Relaxed structures from a DFT study of the reaction Si (adatom) + Ge (top layer) → Si (top layer) + Ge (adatom) (an adatom's exchange into the top layer) on clean Si(001)-2×1, with its top layer of Ge

They can include metastable forms and reference structures, such as a clean host or a free molecule. Learned potentials proposed many of the starting structures, and made any amorphous part.

A slab (Ge16H32Si97), relaxed in r2SCAN+rVV10 with the first 64 atoms held:
145
Lattice="15.3748 0 0 0 15.3748 0 0 0 22.5" pbc="T T F"
H 1.922 0.789 6
H 5.766 0.789 6
H 9.609 0.789 6
H 13.453 0.789 6
H 1.922 3.055 6
H 5.766 3.055 6
H 9.609 3.055 6
H 13.453 3.055 6
H 1.922 4.633 6
H 5.766 4.633 6
H 9.609 4.633 6
H 13.453 4.633 6
H 1.922 6.899 6
H 5.766 6.899 6
H 9.609 6.899 6
H 13.453 6.899 6
H 1.922 8.476 6
H 5.766 8.476 6
H 9.609 8.476 6
H 13.453 8.476 6
H 1.922 10.742 6
H 5.766 10.742 6
H 9.609 10.742 6
H 13.453 10.742 6
H 1.922 12.32 6
H 5.766 12.32 6
H 9.609 12.32 6
H 13.453 12.32 6
H 1.922 14.586 6
H 5.766 14.586 6
H 9.609 14.586 6
H 13.453 14.586 6
Si 1.922 1.922 6.968
Si 5.766 1.922 6.968
Si 9.609 1.922 6.968
Si 13.453 1.922 6.968
Si 1.922 5.766 6.968
Si 5.766 5.766 6.968
Si 9.609 5.766 6.968
Si 13.453 5.766 6.968
Si 1.922 9.609 6.968
Si 5.766 9.609 6.968
Si 9.609 9.609 6.968
Si 13.453 9.609 6.968
Si 1.922 13.453 6.968
Si 5.766 13.453 6.968
Si 9.609 13.453 6.968
Si 13.453 13.453 6.968
Si 0 1.922 8.327
Si 3.844 1.922 8.327
Si 7.687 1.922 8.327
Si 11.531 1.922 8.327
Si 0 5.766 8.327
Si 3.844 5.766 8.327
Si 7.687 5.766 8.327
Si 11.531 5.766 8.327
Si 0 9.609 8.327
Si 3.844 9.609 8.327
Si 7.687 9.609 8.327
Si 11.531 9.609 8.327
Si 0 13.453 8.327
Si 3.844 13.453 8.327
Si 7.687 13.453 8.327
Si 11.531 13.453 8.327
Si 3.895 -0.001 9.688
Si 15.359 0.001 9.682
Si 3.871 3.849 9.696
Si 7.644 3.845 9.694
Si 11.536 3.845 9.694
Si 15.327 3.843 9.684
Si 3.885 7.679 9.67
Si 7.683 7.688 9.684
Si 11.586 7.686 9.684
Si 15.368 7.684 9.678
Si 3.839 11.541 9.665
Si 7.647 11.531 9.68
Si 11.548 11.534 9.681
Si 15.326 11.533 9.68
Si 7.672 15.371 9.688
Si 11.57 15.369 9.695
Si 1.941 0.003 10.963
Si 1.904 3.847 10.964
Si 9.582 3.855 10.997
Si 1.947 7.685 10.962
Si 9.641 7.667 10.974
Si 1.896 11.532 10.965
Si 9.596 11.507 10.97
Si 9.618 15.357 10.991
Si 5.792 0.01 11.129
Si 13.476 0.002 11.118
Si 13.431 3.839 11.116
Si 5.759 3.869 11.145
Si 5.777 7.664 11.085
Si 13.49 7.674 11.106
Si 13.434 11.53 11.111
Si 5.725 11.562 11.068
Si 1.921 1.924 12.298
Si 9.604 1.913 12.317
Si 1.928 5.767 12.305
Si 9.583 5.777 12.348
Si 1.939 9.608 12.296
Si 9.671 9.591 12.307
Si 9.584 13.411 12.33
Si 1.913 13.455 12.299
Si 5.706 9.625 12.385
Si 5.766 1.934 12.526
Si 13.448 1.919 12.519
Si 13.455 5.756 12.509
Si 13.495 9.599 12.485
Si 5.741 13.45 12.515
Si 13.46 13.454 12.508
Si 5.802 5.795 12.562
Si 7.707 9.661 13.575
Si 3.765 1.806 13.793
Si 11.453 1.794 13.804
Si 0.072 2.048 13.79
Si 7.755 2.085 13.816
Si 0.074 5.633 13.791
Si 3.781 5.911 13.796
Si 11.466 5.892 13.789
Si 11.533 9.412 13.782
Si 3.798 9.488 13.779
Si 0.096 9.725 13.781
Si 0.072 13.317 13.799
Si 7.719 13.355 13.829
Si 3.755 13.592 13.794
Si 11.463 13.578 13.786
Si 7.797 5.781 13.886
Ge 8.62 0.038 14.646
Ge 2.91 3.862 14.606
Ge 10.59 3.853 14.613
Ge 0.953 7.677 14.603
Ge 2.923 11.529 14.597
Ge 10.761 11.477 14.588
Ge 0.932 15.372 14.605
Ge 8.558 7.781 15.079
Ge 8.343 11.442 15.205
Ge 3.316 0.011 15.41
Ge 0.524 3.841 15.403
Ge 8.217 3.891 15.415
Ge 3.348 7.708 15.406
Ge 11.089 7.673 15.42
Ge 0.535 11.514 15.405
Ge 11.013 15.365 15.415
Si 7.028 9.455 15.859

A slab (Ge16H32Si97), relaxed in r2SCAN+rVV10 with the first 64 atoms held:
145
Lattice="15.3748 0 0 0 15.3748 0 0 0 22.5" pbc="T T F"
H 1.922 0.789 6
H 5.766 0.789 6
H 9.609 0.789 6
H 13.453 0.789 6
H 1.922 3.055 6
H 5.766 3.055 6
H 9.609 3.055 6
H 13.453 3.055 6
H 1.922 4.633 6
H 5.766 4.633 6
H 9.609 4.633 6
H 13.453 4.633 6
H 1.922 6.899 6
H 5.766 6.899 6
H 9.609 6.899 6
H 13.453 6.899 6
H 1.922 8.476 6
H 5.766 8.476 6
H 9.609 8.476 6
H 13.453 8.476 6
H 1.922 10.742 6
H 5.766 10.742 6
H 9.609 10.742 6
H 13.453 10.742 6
H 1.922 12.32 6
H 5.766 12.32 6
H 9.609 12.32 6
H 13.453 12.32 6
H 1.922 14.586 6
H 5.766 14.586 6
H 9.609 14.586 6
H 13.453 14.586 6
Si 1.922 1.922 6.968
Si 5.766 1.922 6.968
Si 9.609 1.922 6.968
Si 13.453 1.922 6.968
Si 1.922 5.766 6.968
Si 5.766 5.766 6.968
Si 9.609 5.766 6.968
Si 13.453 5.766 6.968
Si 1.922 9.609 6.968
Si 5.766 9.609 6.968
Si 9.609 9.609 6.968
Si 13.453 9.609 6.968
Si 1.922 13.453 6.968
Si 5.766 13.453 6.968
Si 9.609 13.453 6.968
Si 13.453 13.453 6.968
Si 0 1.922 8.327
Si 3.844 1.922 8.327
Si 7.687 1.922 8.327
Si 11.531 1.922 8.327
Si 0 5.766 8.327
Si 3.844 5.766 8.327
Si 7.687 5.766 8.327
Si 11.531 5.766 8.327
Si 0 9.609 8.327
Si 3.844 9.609 8.327
Si 7.687 9.609 8.327
Si 11.531 9.609 8.327
Si 0 13.453 8.327
Si 3.844 13.453 8.327
Si 7.687 13.453 8.327
Si 11.531 13.453 8.327
Si 3.865 0.001 9.689
Si 7.644 0.001 9.691
Si 11.542 0.001 9.689
Si 3.884 3.839 9.676
Si 7.674 3.842 9.682
Si 11.573 3.845 9.688
Si 15.359 3.842 9.679
Si 3.854 7.69 9.684
Si 7.645 7.688 9.687
Si 11.549 7.687 9.682
Si 15.32 7.689 9.686
Si 3.892 11.531 9.684
Si 7.671 11.534 9.677
Si 11.584 11.532 9.681
Si 15.356 11.528 9.688
Si 15.33 15.372 9.679
Si 9.628 11.537 10.948
Si 1.904 -0.001 10.963
Si 9.588 0.016 10.986
Si 1.939 3.842 10.961
Si 9.622 3.863 10.975
Si 1.895 7.688 10.965
Si 9.597 7.692 10.968
Si 1.942 11.53 10.965
Si 5.752 0.002 11.132
Si 5.779 3.822 11.096
Si 13.477 3.836 11.11
Si 5.744 7.689 11.113
Si 13.425 7.684 11.127
Si 5.79 11.536 11.115
Si 13.471 11.519 11.13
Si 13.438 15.363 11.108
Si 1.929 1.921 12.299
Si 9.623 1.95 12.327
Si 1.909 5.763 12.297
Si 9.629 5.786 12.313
Si 1.916 9.609 12.304
Si 9.643 9.619 12.282
Si 1.927 13.452 12.3
Si 9.625 13.45 12.303
Si 5.78 1.928 12.531
Si 13.471 1.906 12.494
Si 5.719 5.744 12.468
Si 13.445 5.75 12.507
Si 5.754 9.614 12.511
Si 13.426 9.601 12.541
Si 5.774 13.45 12.523
Si 13.459 13.448 12.512
Si 7.707 5.822 13.72
Si 7.785 9.602 13.746
Si 0.079 1.783 13.786
Si 7.778 1.834 13.83
Si 11.499 2.046 13.786
Si 3.774 2.053 13.794
Si 3.754 5.629 13.787
Si 11.453 5.666 13.788
Si 0.061 5.886 13.787
Si 0.063 9.474 13.798
Si 3.764 9.74 13.799
Si 11.407 9.724 13.819
Si 3.775 13.323 13.795
Si 11.473 13.319 13.799
Si 0.079 13.576 13.79
Si 7.777 13.591 13.799
Ge 2.913 0 14.602
Ge 10.625 0.005 14.588
Ge 0.927 3.837 14.598
Ge 2.905 7.684 14.6
Ge 0.931 11.523 14.606
Ge 8.679 3.874 14.669
Ge 8.696 11.586 14.652
Ge 11.01 7.684 15.026
Ge 8.133 7.687 15.137
Ge 8.25 0.012 15.398
Ge 3.308 3.842 15.408
Ge 11.084 3.856 15.415
Ge 0.522 7.676 15.405
Ge 3.315 11.533 15.412
Ge 11.072 11.532 15.442
Ge 0.531 15.369 15.404
Si 9.656 6.561 16.556

A slab (Ge16H32Si97), relaxed in r2SCAN+rVV10 with the first 64 atoms held:
145
Lattice="15.3748 0 0 0 15.3748 0 0 0 22.5" pbc="T T F"
H 1.922 0.789 6
H 5.766 0.789 6
H 9.609 0.789 6
H 13.453 0.789 6
H 1.922 3.055 6
H 5.766 3.055 6
H 9.609 3.055 6
H 13.453 3.055 6
H 1.922 4.633 6
H 5.766 4.633 6
H 9.609 4.633 6
H 13.453 4.633 6
H 1.922 6.899 6
H 5.766 6.899 6
H 9.609 6.899 6
H 13.453 6.899 6
H 1.922 8.476 6
H 5.766 8.476 6
H 9.609 8.476 6
H 13.453 8.476 6
H 1.922 10.742 6
H 5.766 10.742 6
H 9.609 10.742 6
H 13.453 10.742 6
H 1.922 12.32 6
H 5.766 12.32 6
H 9.609 12.32 6
H 13.453 12.32 6
H 1.922 14.586 6
H 5.766 14.586 6
H 9.609 14.586 6
H 13.453 14.586 6
Si 1.922 1.922 6.968
Si 5.766 1.922 6.968
Si 9.609 1.922 6.968
Si 13.453 1.922 6.968
Si 1.922 5.766 6.968
Si 5.766 5.766 6.968
Si 9.609 5.766 6.968
Si 13.453 5.766 6.968
Si 1.922 9.609 6.968
Si 5.766 9.609 6.968
Si 9.609 9.609 6.968
Si 13.453 9.609 6.968
Si 1.922 13.453 6.968
Si 5.766 13.453 6.968
Si 9.609 13.453 6.968
Si 13.453 13.453 6.968
Si 0 1.922 8.327
Si 3.844 1.922 8.327
Si 7.687 1.922 8.327
Si 11.531 1.922 8.327
Si 0 5.766 8.327
Si 3.844 5.766 8.327
Si 7.687 5.766 8.327
Si 11.531 5.766 8.327
Si 0 9.609 8.327
Si 3.844 9.609 8.327
Si 7.687 9.609 8.327
Si 11.531 9.609 8.327
Si 0 13.453 8.327
Si 3.844 13.453 8.327
Si 7.687 13.453 8.327
Si 11.531 13.453 8.327
Si 3.859 0.003 9.688
Si 7.636 0.001 9.688
Si 11.546 -0.001 9.682
Si 15.335 0.006 9.695
Si 3.885 3.844 9.679
Si 7.694 3.834 9.665
Si 11.581 3.842 9.68
Si 15.359 3.841 9.681
Si 3.848 7.686 9.684
Si 7.646 7.696 9.67
Si 11.538 7.69 9.678
Si 15.32 7.688 9.685
Si 3.889 11.53 9.694
Si 7.662 11.526 9.696
Si 11.58 11.532 9.684
Si 15.371 11.53 9.694
Si 1.913 0.016 10.99
Si 9.636 3.844 10.964
Si 1.936 3.867 10.969
Si 1.889 7.708 10.974
Si 9.583 7.691 10.962
Si 1.951 11.519 10.996
Si 9.629 11.528 10.964
Si 9.589 15.372 10.962
Si 5.808 3.813 11.067
Si 13.473 3.844 11.111
Si 5.753 7.71 11.086
Si 13.416 7.701 11.107
Si 5.774 11.506 11.145
Si 13.477 11.536 11.116
Si 5.738 15.364 11.129
Si 13.43 15.373 11.118
Si 9.618 1.92 12.296
Si 1.949 1.963 12.326
Si 1.86 5.783 12.308
Si 9.592 5.768 12.296
Si 1.95 9.598 12.347
Si 9.603 9.608 12.306
Si 1.928 13.461 12.318
Si 9.61 13.451 12.3
Si 5.824 5.749 12.386
Si 5.79 1.925 12.514
Si 13.447 1.922 12.507
Si 13.411 5.775 12.485
Si 13.451 9.619 12.51
Si 5.765 13.44 12.526
Si 13.458 13.455 12.519
Si 5.729 9.58 12.562
Si 3.823 5.706 13.575
Si 0.071 1.801 13.783
Si 7.777 1.783 13.792
Si 3.812 2.021 13.828
Si 11.458 2.055 13.796
Si 11.436 5.648 13.781
Si 7.732 5.889 13.78
Si 15.373 5.964 13.782
Si 0.067 9.485 13.789
Si 7.75 9.465 13.796
Si 11.457 9.741 13.792
Si 3.778 13.287 13.817
Si 11.46 13.324 13.792
Si 0.078 13.583 13.805
Si 7.765 13.569 13.794
Si 3.735 9.592 13.884
Ge 10.599 0 14.602
Ge 8.609 3.848 14.593
Ge 0.772 3.901 14.593
Ge 10.582 7.696 14.603
Ge 0.942 11.524 14.612
Ge 8.619 11.514 14.605
Ge 2.913 15.335 14.643
Ge 2.979 7.591 15.076
Ge 3.192 3.931 15.214
Ge 0.522 0.013 15.411
Ge 10.994 3.857 15.401
Ge 0.45 7.702 15.418
Ge 8.187 7.668 15.406
Ge 3.314 11.481 15.414
Ge 11.003 11.531 15.404
Ge 8.217 15.365 15.408
Si 4.513 5.925 15.855

A slab (Ge16H32Si97), relaxed in r2SCAN+rVV10 with the first 64 atoms held:
145
Lattice="15.3748 0 0 0 15.3748 0 0 0 22.5" pbc="T T F"
H 1.922 0.789 6
H 5.766 0.789 6
H 9.609 0.789 6
H 13.453 0.789 6
H 1.922 3.055 6
H 5.766 3.055 6
H 9.609 3.055 6
H 13.453 3.055 6
H 1.922 4.633 6
H 5.766 4.633 6
H 9.609 4.633 6
H 13.453 4.633 6
H 1.922 6.899 6
H 5.766 6.899 6
H 9.609 6.899 6
H 13.453 6.899 6
H 1.922 8.476 6
H 5.766 8.476 6
H 9.609 8.476 6
H 13.453 8.476 6
H 1.922 10.742 6
H 5.766 10.742 6
H 9.609 10.742 6
H 13.453 10.742 6
H 1.922 12.32 6
H 5.766 12.32 6
H 9.609 12.32 6
H 13.453 12.32 6
H 1.922 14.586 6
H 5.766 14.586 6
H 9.609 14.586 6
H 13.453 14.586 6
Si 1.922 1.922 6.968
Si 5.766 1.922 6.968
Si 9.609 1.922 6.968
Si 13.453 1.922 6.968
Si 1.922 5.766 6.968
Si 5.766 5.766 6.968
Si 9.609 5.766 6.968
Si 13.453 5.766 6.968
Si 1.922 9.609 6.968
Si 5.766 9.609 6.968
Si 9.609 9.609 6.968
Si 13.453 9.609 6.968
Si 1.922 13.453 6.968
Si 5.766 13.453 6.968
Si 9.609 13.453 6.968
Si 13.453 13.453 6.968
Si 0 1.922 8.327
Si 3.844 1.922 8.327
Si 7.687 1.922 8.327
Si 11.531 1.922 8.327
Si 0 5.766 8.327
Si 3.844 5.766 8.327
Si 7.687 5.766 8.327
Si 11.531 5.766 8.327
Si 0 9.609 8.327
Si 3.844 9.609 8.327
Si 7.687 9.609 8.327
Si 11.531 9.609 8.327
Si 0 13.453 8.327
Si 3.844 13.453 8.327
Si 7.687 13.453 8.327
Si 11.531 13.453 8.327
Si 3.853 0 9.682
Si 3.886 3.844 9.679
Si 11.58 3.846 9.68
Si 15.358 3.848 9.681
Si 7.692 3.853 9.666
Si 3.859 7.683 9.688
Si 7.635 7.686 9.688
Si 11.546 7.688 9.683
Si 15.333 7.682 9.694
Si 3.888 11.533 9.694
Si 7.661 11.536 9.696
Si 11.579 11.53 9.684
Si 15.371 11.532 9.694
Si 7.647 15.367 9.671
Si 11.54 15.372 9.678
Si 15.319 15.373 9.683
Si 1.937 3.826 10.967
Si 9.635 3.844 10.964
Si 1.911 7.675 10.987
Si 9.588 7.69 10.963
Si 1.95 11.546 10.998
Si 9.628 11.534 10.964
Si 1.892 15.344 10.965
Si 9.586 15.371 10.961
Si 13.472 3.846 11.112
Si 5.806 3.871 11.072
Si 5.738 7.695 11.129
Si 13.43 7.691 11.12
Si 13.476 11.528 11.116
Si 5.773 11.554 11.145
Si 5.755 15.35 11.087
Si 13.418 15.363 11.11
Si 1.853 1.896 12.284
Si 9.594 1.918 12.294
Si 1.945 5.731 12.329
Si 9.616 5.767 12.298
Si 1.925 9.603 12.314
Si 9.61 9.611 12.299
Si 9.605 13.454 12.306
Si 5.821 1.933 12.393
Si 1.953 13.465 12.353
Si 13.412 1.918 12.488
Si 5.787 5.76 12.516
Si 13.444 5.767 12.512
Si 5.763 9.62 12.525
Si 13.457 9.61 12.52
Si 13.454 13.445 12.513
Si 5.73 13.479 12.562
Si 3.808 1.966 13.564
Si 0.01 1.729 13.77
Si 7.737 1.797 13.778
Si 11.435 2.042 13.782
Si 11.455 5.633 13.799
Si 3.813 5.655 13.837
Si 0.066 5.9 13.793
Si 7.774 5.902 13.794
Si 0.079 9.49 13.803
Si 7.764 9.492 13.793
Si 11.458 9.739 13.792
Si 3.772 9.765 13.811
Si 11.459 13.323 13.792
Si 0.069 13.587 13.793
Si 7.751 13.596 13.794
Si 3.74 13.474 13.889
Ge 0.801 3.797 14.56
Ge 8.606 3.839 14.596
Ge 2.91 7.715 14.647
Ge 10.598 7.689 14.604
Ge 0.944 11.547 14.611
Ge 8.62 11.547 14.604
Ge 10.583 15.367 14.604
Ge 2.989 0.109 15.073
Si 3.175 3.729 15.067
Ge 0.461 -0.001 15.418
Ge 8.188 0.017 15.405
Ge 10.992 3.83 15.403
Ge 0.518 7.688 15.414
Ge 8.215 7.697 15.408
Ge 11.003 11.532 15.404
Ge 3.315 11.576 15.409
Ge 4.524 1.852 15.96
